Relaxed structures from a DFT study of an adatom of Ti on free-standing monolayer 1T-HfS2

They can include metastable forms and reference structures, such as a clean host or a free molecule. Learned potentials proposed many of the starting structures, and made any amorphous part.

A slab (Hf36S72Ti, charge +1, net moment 3 μB), relaxed in r2SCAN+rVV10:
109
Lattice="21.7999 0 0 -10.8999 18.8793 0 0 0 19" pbc="T T F"
S 1.822 1.048 7.577
S 19.987 1.047 7.566
S 5.462 1.055 7.582
S 9.083 1.053 7.595
S 12.715 1.053 7.588
S 16.338 1.058 7.563
S 0.004 4.188 7.582
S 3.639 4.192 7.589
S 7.27 4.194 7.597
S 10.899 4.197 7.598
S 14.531 4.197 7.587
S 18.165 4.193 7.578
S -1.815 7.34 7.573
S 1.82 7.339 7.577
S 5.455 7.34 7.586
S 9.087 7.341 7.596
S 12.715 7.342 7.593
S 16.347 7.342 7.581
S -3.636 10.491 7.577
S 0.002 10.489 7.572
S 3.639 10.489 7.577
S 7.274 10.487 7.588
S 10.902 10.476 7.579
S 14.53 10.489 7.589
S -5.456 13.641 7.589
S -1.818 13.638 7.578
S 1.82 13.637 7.575
S 5.459 13.637 7.582
S 9.088 13.634 7.576
S 12.717 13.636 7.58
S -7.265 16.784 7.581
S -3.634 16.787 7.59
S 0 16.786 7.582
S 3.635 16.786 7.579
S 7.27 16.781 7.566
S 10.904 16.781 7.6
Hf 0.001 0.035 8.972
Hf 3.684 0.026 8.983
Hf 7.286 -0.001 9.038
Hf 10.9 0.003 9.024
Hf 14.513 0 9.025
Hf 18.114 0.032 8.96
Hf 9.087 3.149 9.038
Hf 12.714 3.15 9.032
Hf -1.823 3.162 9.012
Hf 1.826 3.16 9.021
Hf 5.459 3.163 9.04
Hf 16.342 3.166 9.025
Hf -3.632 6.3 9.01
Hf 0.002 6.298 9.01
Hf 3.635 6.299 9.019
Hf 7.269 6.292 9.028
Hf 10.901 6.29 9.037
Hf 14.533 6.293 9.023
Hf -5.443 9.437 9.016
Hf -1.813 9.441 9.008
Hf 1.816 9.441 9.009
Hf 5.445 9.435 9.018
Hf 9.075 9.424 9.038
Hf 12.729 9.424 9.036
Hf 10.903 12.529 8.98
Hf -7.256 12.573 9.024
Hf -3.627 12.584 9.014
Hf 0.001 12.584 9.009
Hf 3.63 12.584 9.01
Hf 7.258 12.571 9.021
Hf -9.053 15.716 8.981
Hf -5.432 15.732 9.026
Hf -1.81 15.73 9.018
Hf 1.811 15.73 9.012
Hf 5.433 15.733 9.012
Hf 9.052 15.715 8.971
S 18.165 2.089 10.44
S -1.815 5.242 10.45
S -3.628 8.391 10.45
S 0.001 8.391 10.446
S -1.814 11.537 10.448
S 1.818 11.538 10.447
S 5.458 17.838 10.44
S -0.002 2.081 10.454
S 3.636 2.093 10.457
S 7.267 2.097 10.472
S 10.904 2.095 10.469
S 14.539 2.096 10.459
S 1.815 5.244 10.455
S 9.083 5.246 10.473
S 12.723 5.245 10.468
S 16.357 5.248 10.458
S 5.447 5.251 10.467
S 3.631 8.394 10.454
S 7.261 8.393 10.467
S 10.902 8.393 10.47
S 14.542 8.391 10.464
S -5.448 11.538 10.457
S 5.451 11.541 10.455
S 9.091 11.54 10.454
S 12.712 11.538 10.456
S 10.899 14.622 10.502
S -7.279 14.692 10.463
S -3.632 14.683 10.459
S 0.004 14.681 10.451
S 3.638 14.685 10.45
S 7.282 14.696 10.454
S -5.451 17.836 10.459
S -1.811 17.825 10.466
S 1.818 17.826 10.459
S -9.03 17.863 10.503
S 9.026 17.865 10.491
Ti 10.894 16.785 11.437

A slab (Hf36S72Ti, charge +1, net moment 1 μB), relaxed in r2SCAN+rVV10:
109
Lattice="21.7999 0 0 -10.8999 18.8793 0 0 0 19" pbc="T T F"
S 1.822 1.057 7.572
S 5.462 1.058 7.583
S 9.084 1.053 7.605
S 12.721 1.054 7.609
S 16.343 1.059 7.594
S 19.976 1.058 7.577
S 0 4.189 7.596
S 3.639 4.192 7.598
S 7.27 4.193 7.606
S 10.903 4.196 7.617
S 14.534 4.193 7.613
S 18.162 4.191 7.605
S -1.817 7.338 7.593
S 1.818 7.338 7.591
S 5.455 7.339 7.597
S 9.089 7.34 7.61
S 12.716 7.341 7.613
S 16.347 7.338 7.602
S -3.636 10.489 7.591
S 0.001 10.488 7.586
S 3.637 10.488 7.588
S 7.275 10.484 7.599
S 10.903 10.469 7.589
S 14.527 10.485 7.603
S -5.456 13.639 7.594
S -1.818 13.639 7.588
S 1.819 13.64 7.587
S 5.457 13.639 7.593
S 9.091 13.625 7.573
S 12.715 13.63 7.578
S -7.261 16.787 7.571
S -3.634 16.789 7.594
S 0.001 16.787 7.593
S 3.636 16.79 7.597
S 7.258 16.795 7.571
S 10.903 16.787 7.591
Hf 9.038 15.71 8.931
Hf 0.001 0.039 8.966
Hf 3.679 0.032 8.979
Hf 7.28 -0.002 9.047
Hf 10.901 0.002 9.037
Hf 18.123 0.037 8.993
Hf -1.82 3.159 9.032
Hf 1.825 3.158 9.029
Hf 5.457 3.16 9.047
Hf -3.629 6.298 9.033
Hf 0.002 6.295 9.027
Hf 3.633 6.297 9.028
Hf 7.268 6.287 9.04
Hf 14.534 6.287 9.046
Hf -5.439 9.436 9.029
Hf -1.812 9.441 9.024
Hf 1.814 9.44 9.023
Hf 5.442 9.434 9.025
Hf 10.905 12.51 8.98
Hf -7.251 12.573 9.029
Hf -3.625 12.587 9.022
Hf 0 12.586 9.021
Hf 3.626 12.585 9.019
Hf 7.251 12.569 9.029
Hf -9.044 15.714 8.958
Hf -5.432 15.737 9.029
Hf -1.811 15.734 9.027
Hf 1.81 15.734 9.028
Hf 5.429 15.734 9.032
Hf 9.087 3.144 9.05
Hf 12.715 3.144 9.055
Hf 16.345 3.162 9.057
Hf 10.901 6.284 9.057
Hf 9.069 9.417 9.055
Hf 12.734 9.417 9.058
Hf 3.621 18.877 9.054
S 0.003 2.071 10.465
S 3.633 2.084 10.465
S 7.262 2.095 10.481
S 10.9 2.092 10.486
S 14.538 2.095 10.488
S 18.173 2.085 10.474
S -1.812 5.241 10.471
S 1.817 5.24 10.468
S 5.445 5.247 10.477
S 9.079 5.244 10.486
S 12.721 5.245 10.489
S 16.358 5.249 10.484
S -3.628 8.394 10.468
S 0.002 8.391 10.462
S 3.632 8.393 10.465
S 7.259 8.392 10.479
S 10.9 8.395 10.485
S 14.543 8.394 10.483
S -5.45 11.543 10.467
S -1.816 11.539 10.46
S 1.818 11.539 10.459
S 5.452 11.541 10.464
S 9.095 11.546 10.461
S 12.706 11.548 10.465
S -7.287 14.698 10.459
S -3.637 14.685 10.464
S 0 14.681 10.463
S 3.638 14.682 10.465
S 7.292 14.697 10.45
S 10.892 14.652 10.493
S -5.458 17.835 10.461
S -1.815 17.824 10.475
S 1.814 17.823 10.478
S 5.46 17.831 10.467
S 9.044 17.837 10.502
S -9.032 17.853 10.501
Ti 10.914 16.798 11.429

A slab (Hf36S72Ti, charge +1, net moment 3 μB), relaxed in r2SCAN+rVV10:
109
Lattice="21.7999 0 0 -10.8999 18.8793 0 0 0 19" pbc="T T F"
S 19.938 1.077 7.445
S 10.902 16.729 7.447
S 1.865 1.078 7.456
S 5.486 1.079 7.545
S 16.313 1.081 7.531
S 0.003 4.193 7.53
S 3.678 4.213 7.544
S 18.122 4.215 7.536
S 1.816 13.636 7.545
S 5.456 13.626 7.539
S 9.093 13.588 7.531
S 12.712 13.589 7.538
S -7.268 16.785 7.533
S 3.628 16.791 7.54
S 7.272 16.786 7.518
S 9.09 1.066 7.585
S 12.708 1.067 7.579
S 7.282 4.204 7.601
S 10.9 4.205 7.613
S 14.519 4.206 7.596
S -1.825 7.342 7.552
S 1.827 7.341 7.551
S 5.468 7.339 7.583
S 9.092 7.337 7.613
S 12.71 7.338 7.614
S 16.332 7.342 7.585
S -3.643 10.484 7.563
S -0.001 10.487 7.55
S 3.643 10.482 7.556
S 7.278 10.472 7.578
S 10.902 10.471 7.596
S 14.525 10.475 7.586
S -5.455 13.629 7.554
S -1.819 13.636 7.552
S -3.63 16.79 7.554
S -0.002 16.794 7.558
Hf -0.001 0 8.708
Hf 3.686 0.025 8.91
Hf 18.112 0.027 8.894
Hf 1.867 3.18 8.908
Hf 19.934 3.181 8.898
Hf 9.079 15.672 8.893
Hf 12.721 15.673 8.902
Hf 10.9 0.001 9.011
Hf 9.091 3.15 9.046
Hf 12.709 3.15 9.042
Hf 5.478 3.162 9.03
Hf 16.323 3.163 9.02
Hf -3.638 6.312 9.003
Hf 0.001 6.306 8.978
Hf 3.64 6.312 9.006
Hf 7.273 6.299 9.044
Hf 14.528 6.299 9.045
Hf -5.449 9.44 9.017
Hf -1.815 9.445 8.989
Hf 1.817 9.445 8.985
Hf 5.45 9.44 9.009
Hf 9.082 9.432 9.041
Hf 12.72 9.432 9.045
Hf -7.252 12.572 9.006
Hf -3.627 12.584 8.99
Hf 0.001 12.587 8.985
Hf 3.63 12.585 8.978
Hf 7.253 12.571 8.993
Hf 10.901 12.554 9.02
Hf -5.438 15.726 8.981
Hf -1.811 15.73 8.987
Hf 1.814 15.731 8.979
Hf 5.441 15.728 8.962
Hf -3.614 18.875 9.006
Hf 3.614 18.876 8.994
Hf 10.901 6.294 9.064
S -0.002 2.099 10.366
S 3.603 2.081 10.399
S 18.199 2.078 10.387
S -1.812 5.221 10.4
S 1.812 5.224 10.404
S -3.621 8.393 10.443
S 0.001 8.384 10.422
S 3.623 8.396 10.44
S -5.442 11.547 10.445
S -1.813 11.539 10.427
S 1.818 11.54 10.421
S 5.443 11.549 10.433
S -7.285 14.699 10.403
S -3.639 14.688 10.425
S 0.003 14.683 10.422
S 3.643 14.689 10.411
S 7.283 14.7 10.389
S 10.898 14.721 10.389
S -9.085 17.831 10.367
S -5.47 17.838 10.406
S -1.818 17.82 10.442
S 1.824 17.819 10.435
S 5.472 17.836 10.39
S 9.079 17.828 10.361
S 7.259 2.086 10.464
S 10.902 2.084 10.473
S 14.545 2.084 10.455
S 5.436 5.244 10.463
S 9.078 5.242 10.489
S 12.724 5.24 10.488
S 16.366 5.241 10.46
S 7.256 8.4 10.471
S 10.9 8.4 10.488
S 14.545 8.398 10.475
S 9.077 11.554 10.454
S 12.721 11.553 10.46
Ti 21.794 -0.001 11.555

A slab (Hf36S72Ti, charge +2, net moment 2 μB), relaxed in HSE06:
109
Lattice="21.8967 0 0 -10.9484 18.9631 0 0 0 19" pbc="T T F"
S 10.949 16.855 7.41
S 1.873 1.055 7.458
S 5.516 1.077 7.524
S 16.383 1.077 7.523
S 20.026 1.055 7.458
S 0.002 4.209 7.488
S 3.678 4.211 7.522
S 18.222 4.211 7.521
S -1.832 7.369 7.497
S 1.836 7.37 7.498
S 5.495 7.363 7.533
S 16.404 7.363 7.532
S -3.657 10.529 7.497
S 0.002 10.535 7.492
S 3.66 10.53 7.499
S 7.316 10.513 7.523
S 10.95 10.485 7.522
S 14.583 10.513 7.521
S -5.477 13.698 7.488
S -1.823 13.705 7.497
S 1.827 13.705 7.498
S 5.48 13.698 7.49
S 9.146 13.653 7.456
S 12.753 13.653 7.455
S -7.272 16.896 7.458
S -3.638 16.88 7.521
S 0.002 16.878 7.531
S 3.641 16.88 7.522
S 7.275 16.895 7.459
S 9.131 1.068 7.57
S 12.769 1.068 7.57
S 7.316 4.212 7.571
S 10.95 4.214 7.592
S 14.584 4.212 7.57
S 9.134 7.361 7.571
S 12.765 7.361 7.57
Hf 0.001 0.068 8.739
Hf -9.064 15.767 8.737
Hf 9.067 15.767 8.739
Hf 3.749 0.056 8.891
Hf 18.15 0.057 8.89
Hf -1.833 3.197 8.921
Hf 1.836 3.196 8.922
Hf -3.648 6.335 8.942
Hf 0.002 6.336 8.916
Hf 3.651 6.334 8.943
Hf -5.462 9.475 8.943
Hf -1.819 9.484 8.924
Hf 1.822 9.484 8.925
Hf 5.464 9.475 8.944
Hf 10.949 12.527 8.887
Hf -7.271 12.615 8.92
Hf -3.636 12.634 8.916
Hf 0.001 12.637 8.924
Hf 3.639 12.634 8.918
Hf 7.274 12.615 8.922
Hf -5.438 15.792 8.921
Hf -1.812 15.795 8.942
Hf 1.815 15.795 8.942
Hf 5.441 15.792 8.923
Hf 7.34 0 8.999
Hf 10.95 0.003 8.996
Hf 14.559 0 8.999
Hf 5.496 3.195 9
Hf 9.133 3.165 9.028
Hf 12.767 3.165 9.028
Hf 16.404 3.195 8.999
Hf 7.303 6.319 8.999
Hf 10.95 6.312 9.029
Hf 14.596 6.319 8.998
Hf 9.105 9.446 8.999
Hf 12.794 9.446 8.999
S 0.001 2.053 10.304
S -7.344 14.775 10.303
S 7.347 14.775 10.305
S 10.95 14.781 10.322
S -9.158 17.887 10.325
S 9.16 17.888 10.326
S 3.629 2.086 10.371
S 7.288 2.099 10.434
S 14.612 2.099 10.434
S 18.27 2.085 10.37
S -1.812 5.258 10.364
S 1.815 5.258 10.365
S 5.455 5.277 10.418
S 16.444 5.277 10.417
S -3.639 8.433 10.374
S 0.001 8.425 10.357
S 3.641 8.433 10.375
S 7.282 8.44 10.419
S 10.95 8.442 10.435
S 14.618 8.441 10.418
S -5.476 11.603 10.364
S -1.826 11.59 10.357
S 1.829 11.59 10.358
S 5.478 11.602 10.366
S 9.134 11.617 10.369
S 12.766 11.618 10.368
S -3.661 14.744 10.364
S 0.001 14.738 10.373
S 3.664 14.744 10.365
S -5.502 17.901 10.37
S -1.825 17.887 10.416
S 1.827 17.887 10.417
S 5.505 17.902 10.371
S 10.95 2.094 10.451
S 9.115 5.273 10.453
S 12.785 5.273 10.452
Ti 10.949 16.848 11.59

A slab (Hf36S72Ti, charge +2, net moment 2 μB), relaxed in HSE06:
109
Lattice="21.8967 0 0 -10.9484 18.9631 0 0 0 19" pbc="T T F"
S 1.892 1.093 7.382
S 20.013 1.084 7.378
S 10.945 16.791 7.379
S 5.519 1.09 7.511
S 16.374 1.091 7.501
S 0.003 4.195 7.497
S 3.703 4.235 7.513
S 18.19 4.237 7.495
S -1.836 7.371 7.515
S 1.839 7.369 7.521
S -3.661 10.528 7.525
S 0.002 10.533 7.514
S 3.663 10.528 7.532
S 9.132 13.636 7.502
S 12.763 13.636 7.494
S -5.483 13.688 7.513
S -1.825 13.698 7.513
S 1.828 13.698 7.516
S 5.485 13.688 7.52
S -7.314 16.868 7.495
S -3.646 16.871 7.519
S 0.001 16.871 7.532
S 3.648 16.87 7.519
S 7.317 16.866 7.496
S 9.13 1.073 7.562
S 12.764 1.073 7.559
S 7.317 4.224 7.58
S 10.946 4.223 7.595
S 14.574 4.226 7.572
S 5.494 7.37 7.563
S 9.13 7.368 7.594
S 12.762 7.368 7.59
S 16.4 7.371 7.552
S 7.311 10.518 7.559
S 10.947 10.51 7.571
S 14.584 10.517 7.551
Hf 0.009 0.006 8.537
Hf 18.16 0.039 8.847
Hf 19.992 3.219 8.84
Hf 9.114 15.708 8.848
Hf 12.785 15.705 8.841
Hf 3.735 0.035 8.857
Hf 1.898 3.217 8.858
Hf -0.001 6.34 8.927
Hf -1.821 9.491 8.942
Hf 1.822 9.491 8.947
Hf -3.639 12.64 8.942
Hf 0.001 12.642 8.946
Hf 3.641 12.641 8.947
Hf -5.458 15.792 8.925
Hf -1.818 15.795 8.947
Hf 1.819 15.796 8.948
Hf 5.46 15.795 8.928
Hf 10.948 -0.001 8.985
Hf 5.521 3.187 9.005
Hf 9.138 3.166 9.027
Hf 12.758 3.167 9.023
Hf 16.374 3.188 8.992
Hf 7.311 6.33 9.027
Hf 10.948 6.321 9.044
Hf 14.585 6.33 9.019
Hf -3.664 6.356 8.966
Hf 3.662 6.355 8.979
Hf -5.473 9.482 8.975
Hf 5.473 9.482 8.984
Hf 9.122 9.465 9.022
Hf 12.775 9.465 9.018
Hf -7.276 12.612 8.964
Hf 7.277 12.613 8.973
Hf 10.948 12.586 8.992
Hf -3.614 18.957 8.976
Hf 3.614 18.959 8.972
S -0.01 2.03 10.276
S 3.611 2.084 10.346
S 18.283 2.09 10.333
S -1.82 5.229 10.348
S -7.33 14.773 10.347
S 10.952 14.789 10.335
S -9.193 17.939 10.275
S 9.194 17.952 10.277
S 7.288 2.091 10.433
S 10.949 2.09 10.447
S 14.611 2.094 10.426
S 1.813 5.231 10.359
S 5.456 5.266 10.434
S 16.441 5.266 10.422
S -3.636 8.43 10.4
S -0.002 8.413 10.375
S 3.634 8.432 10.408
S 7.285 8.438 10.447
S 14.613 8.437 10.439
S -5.466 11.6 10.399
S -1.824 11.589 10.379
S 1.823 11.59 10.382
S 5.467 11.601 10.406
S 9.119 11.606 10.426
S 12.781 11.606 10.421
S 0 14.747 10.383
S -3.664 14.755 10.374
S 3.665 14.758 10.377
S 7.331 14.778 10.354
S -5.511 17.917 10.357
S -1.83 17.895 10.408
S 1.832 17.897 10.407
S 5.515 17.923 10.353
S 9.118 5.264 10.466
S 12.781 5.265 10.463
S 10.95 8.437 10.462
Ti 10.947 18.959 11.622

A slab (Hf36S72Ti, charge +1, net moment 3 μB), relaxed in HSE06:
109
Lattice="21.8967 0 0 -10.9484 18.9631 0 0 0 19" pbc="T T F"
S 1.818 1.048 7.577
S 20.079 1.048 7.576
S 5.484 1.06 7.565
S 9.122 1.055 7.578
S 12.773 1.055 7.577
S 16.411 1.06 7.563
S 0 4.205 7.581
S 3.65 4.21 7.578
S 7.299 4.213 7.578
S 10.947 4.215 7.58
S 14.596 4.213 7.577
S 18.246 4.21 7.577
S -1.824 7.373 7.572
S 1.824 7.373 7.572
S 5.475 7.374 7.574
S 9.125 7.375 7.578
S 12.77 7.375 7.578
S 16.421 7.375 7.573
S -3.652 10.538 7.573
S 0 10.536 7.57
S 3.651 10.537 7.573
S 7.303 10.537 7.579
S 10.948 10.523 7.565
S 14.593 10.537 7.579
S -5.483 13.701 7.583
S -1.828 13.697 7.573
S 1.827 13.696 7.572
S 5.482 13.7 7.582
S 9.124 13.704 7.578
S 12.772 13.705 7.578
S -7.307 16.853 7.578
S -3.654 16.859 7.579
S -0.001 16.858 7.573
S 3.652 16.859 7.577
S 7.307 16.853 7.577
S 10.948 16.856 7.616
Hf -0.001 0.029 8.996
Hf 3.7 0.03 8.959
Hf 7.319 -0.002 9.021
Hf 10.948 0.003 9.006
Hf 14.577 -0.001 9.019
Hf 18.195 0.03 8.957
Hf -1.833 3.174 9.01
Hf 1.832 3.174 9.012
Hf 5.482 3.18 9.02
Hf 9.127 3.163 9.016
Hf 12.769 3.163 9.014
Hf 16.413 3.18 9.018
Hf -3.649 6.328 9.002
Hf 0 6.326 9.005
Hf 3.648 6.328 9.003
Hf 7.3 6.32 9.007
Hf 10.948 6.317 9.016
Hf 14.596 6.321 9.006
Hf -5.468 9.479 9.003
Hf -1.823 9.483 9.003
Hf 1.822 9.483 9.003
Hf 5.467 9.479 9.004
Hf 9.111 9.465 9.021
Hf 12.785 9.465 9.021
Hf -7.292 12.629 9.013
Hf -3.646 12.64 9.006
Hf 0 12.64 9.003
Hf 3.645 12.64 9.005
Hf 7.291 12.629 9.012
Hf 10.948 12.584 8.959
Hf -9.1 15.789 8.998
Hf -5.459 15.803 9.013
Hf -1.82 15.799 9.004
Hf 1.819 15.799 9.003
Hf 5.458 15.803 9.011
Hf 9.098 15.789 8.996
S 3.655 2.1 10.436
S 7.298 2.107 10.446
S 10.948 2.105 10.445
S 14.598 2.107 10.444
S 18.241 2.1 10.434
S -1.826 5.267 10.441
S 1.825 5.267 10.442
S 5.472 5.273 10.445
S 9.121 5.269 10.446
S 12.775 5.269 10.445
S 16.424 5.273 10.444
S -3.649 8.429 10.438
S 0 8.428 10.438
S 3.648 8.429 10.439
S 7.293 8.427 10.445
S 10.948 8.429 10.446
S 14.603 8.427 10.445
S -5.476 11.589 10.443
S -1.825 11.589 10.438
S 1.825 11.589 10.438
S 5.475 11.589 10.443
S 9.132 11.587 10.436
S 12.763 11.587 10.436
S 0 14.749 10.439
S -3.65 14.751 10.443
S 3.65 14.751 10.442
S -5.478 17.919 10.436
S -1.821 17.906 10.445
S 1.821 17.906 10.444
S 5.477 17.919 10.434
S -0.001 2.097 10.454
S 10.947 14.677 10.494
S -7.309 14.755 10.455
S 7.307 14.755 10.454
S -9.061 17.947 10.494
S 9.06 17.947 10.493
Ti 10.948 16.857 11.437

A slab (Hf36S72Ti, net moment 2 μB), relaxed in HSE06:
109
Lattice="21.8967 0 0 -10.9484 18.9631 0 0 0 19" pbc="T T F"
S 1.814 1.043 7.601
S 5.477 1.04 7.588
S 9.126 1.047 7.604
S 20.076 1.048 7.624
S 12.779 1.05 7.619
S 16.417 1.057 7.615
S -0.002 4.203 7.626
S 3.641 4.206 7.6
S 7.299 4.208 7.594
S 10.954 4.211 7.604
S 14.603 4.211 7.619
S 18.249 4.208 7.628
S -1.822 7.372 7.621
S 1.823 7.371 7.612
S 5.471 7.376 7.594
S 9.128 7.377 7.593
S 12.78 7.376 7.604
S 16.428 7.375 7.618
S -3.645 10.536 7.623
S 0.001 10.534 7.619
S 3.651 10.538 7.611
S 7.302 10.546 7.599
S 10.961 10.539 7.587
S 14.605 10.538 7.611
S -5.47 13.694 7.617
S -1.824 13.692 7.622
S 1.828 13.695 7.621
S 5.483 13.703 7.625
S 9.127 13.711 7.599
S 12.798 13.704 7.591
S -7.293 16.831 7.591
S -3.648 16.849 7.611
S 0.002 16.851 7.618
S 3.655 16.858 7.627
S 7.305 16.857 7.624
S 10.959 16.851 7.631
Hf 0.005 0.008 9.034
Hf 10.937 0.002 9.044
Hf 18.205 0.025 9.013
Hf 5.465 3.146 9.031
Hf 9.114 3.163 9.029
Hf 12.764 3.166 9.048
Hf 0.01 6.317 9.049
Hf 3.66 6.314 9.038
Hf 7.301 6.32 9.019
Hf 10.941 6.328 9.028
Hf 14.591 6.33 9.043
Hf 1.832 9.477 9.046
Hf 5.486 9.476 9.037
Hf 9.132 9.497 9.03
Hf 12.774 9.492 9.035
Hf 3.657 12.636 9.048
Hf 10.976 12.652 8.994
Hf 14.585 12.653 9.036
Hf -5.49 15.809 9.036
Hf 9.119 15.795 9.033
Hf -7.293 18.934 8.996
Hf -3.658 18.958 9.036
Hf 1.841 3.149 9.053
Hf -1.822 3.168 9.061
Hf 16.416 3.179 9.067
Hf -3.648 6.329 9.051
Hf -5.475 9.489 9.05
Hf -1.822 9.483 9.053
Hf -3.656 12.646 9.059
Hf 0 12.639 9.053
Hf 7.317 12.634 9.052
Hf -1.832 15.799 9.051
Hf 1.819 15.797 9.05
Hf 5.469 15.797 9.061
Hf 12.768 15.806 9.082
Hf 3.63 18.96 9.066
S 0.004 2.093 10.496
S 3.662 2.104 10.465
S 7.296 2.105 10.465
S 10.941 2.109 10.474
S 14.593 2.11 10.487
S 18.242 2.1 10.486
S -1.822 5.266 10.489
S 1.833 5.262 10.478
S 5.481 5.266 10.461
S 9.122 5.269 10.462
S 12.768 5.273 10.473
S 16.421 5.274 10.488
S -3.648 8.428 10.486
S 0.006 8.424 10.482
S 3.658 8.424 10.471
S 7.304 8.423 10.46
S 10.949 8.432 10.465
S 14.594 8.431 10.477
S -5.481 11.591 10.483
S -1.822 11.587 10.488
S 1.832 11.585 10.482
S 5.483 11.585 10.477
S 9.133 11.58 10.464
S 12.766 11.59 10.474
S 0.001 14.748 10.486
S 3.653 14.747 10.488
S 10.928 14.661 10.542
S -7.305 14.752 10.506
S -3.655 14.754 10.483
S 7.314 14.753 10.494
S -5.479 17.914 10.476
S -1.828 17.911 10.478
S 1.818 17.908 10.488
S 5.478 17.917 10.486
S 9.07 17.94 10.547
S -9.057 17.972 10.543
Ti 10.974 16.842 11.413

A slab (Hf36S72Ti, net moment 4 μB), relaxed in HSE06:
109
Lattice="21.8967 0 0 -10.9484 18.9631 0 0 0 19" pbc="T T F"
S 1.82 1.053 7.583
S 5.485 1.06 7.573
S 9.124 1.054 7.589
S 12.772 1.054 7.589
S 16.411 1.059 7.573
S 20.075 1.053 7.583
S 0 4.21 7.596
S 3.65 4.212 7.583
S 7.3 4.214 7.589
S 10.948 4.214 7.583
S 14.596 4.214 7.589
S 18.246 4.212 7.583
S -1.824 7.374 7.591
S 1.823 7.374 7.591
S 5.474 7.374 7.59
S 9.124 7.373 7.589
S 12.772 7.373 7.589
S 16.422 7.374 7.589
S -3.65 10.537 7.591
S 0 10.535 7.585
S 3.649 10.536 7.592
S 7.3 10.535 7.584
S 10.948 10.523 7.574
S 14.596 10.535 7.583
S -5.478 13.697 7.597
S -1.826 13.695 7.592
S 1.826 13.694 7.592
S 5.477 13.697 7.597
S 9.121 13.699 7.584
S 12.774 13.699 7.584
S -7.302 16.852 7.583
S -3.651 16.857 7.584
S 0 16.856 7.589
S 3.65 16.857 7.583
S 7.301 16.852 7.584
S 10.948 16.855 7.628
Hf -0.001 0.039 9.001
Hf 3.699 0.028 8.969
Hf 7.317 -0.001 9.031
Hf 10.948 0.003 9.021
Hf 14.578 0 9.03
Hf 18.197 0.029 8.971
Hf -1.835 3.176 9.024
Hf 1.835 3.175 9.024
Hf 5.483 3.177 9.031
Hf 9.127 3.162 9.027
Hf 12.769 3.162 9.026
Hf 16.413 3.177 9.03
Hf -3.65 6.327 9.022
Hf 0 6.325 9.023
Hf 3.65 6.327 9.022
Hf 7.301 6.319 9.021
Hf 10.948 6.317 9.027
Hf 14.595 6.319 9.021
Hf -5.469 9.478 9.022
Hf -1.823 9.482 9.025
Hf 1.822 9.483 9.025
Hf 5.469 9.477 9.023
Hf 9.114 9.465 9.031
Hf 12.783 9.465 9.031
Hf -7.291 12.625 9.025
Hf -3.646 12.64 9.024
Hf -0.001 12.639 9.026
Hf 3.645 12.64 9.024
Hf 7.29 12.625 9.026
Hf 10.948 12.585 8.971
Hf -9.09 15.783 9.002
Hf -5.457 15.803 9.025
Hf -1.82 15.8 9.022
Hf 1.818 15.8 9.022
Hf 5.455 15.803 9.026
Hf 9.088 15.782 9.002
S 3.655 2.098 10.447
S 18.241 2.098 10.447
S 9.134 11.587 10.448
S 12.762 11.588 10.448
S -5.48 17.919 10.447
S 5.479 17.919 10.447
S 0 2.096 10.473
S 7.298 2.107 10.466
S 10.948 2.105 10.459
S 14.598 2.107 10.466
S -1.825 5.265 10.46
S 1.824 5.265 10.46
S 5.474 5.271 10.46
S 9.122 5.268 10.459
S 12.775 5.268 10.459
S 16.422 5.271 10.46
S -3.65 8.428 10.466
S -0.001 8.426 10.46
S 3.649 8.428 10.467
S 7.296 8.425 10.461
S 10.948 8.428 10.467
S 14.601 8.426 10.46
S -5.476 11.589 10.46
S -1.827 11.589 10.46
S 1.826 11.589 10.46
S 5.476 11.589 10.461
S -3.651 14.75 10.46
S 0 14.749 10.467
S 10.948 14.675 10.502
S -7.308 14.754 10.474
S 3.65 14.75 10.461
S 7.308 14.754 10.475
S -9.06 17.947 10.501
S -1.822 17.908 10.46
S 1.821 17.908 10.46
S 9.06 17.947 10.501
Ti 10.948 16.856 11.427
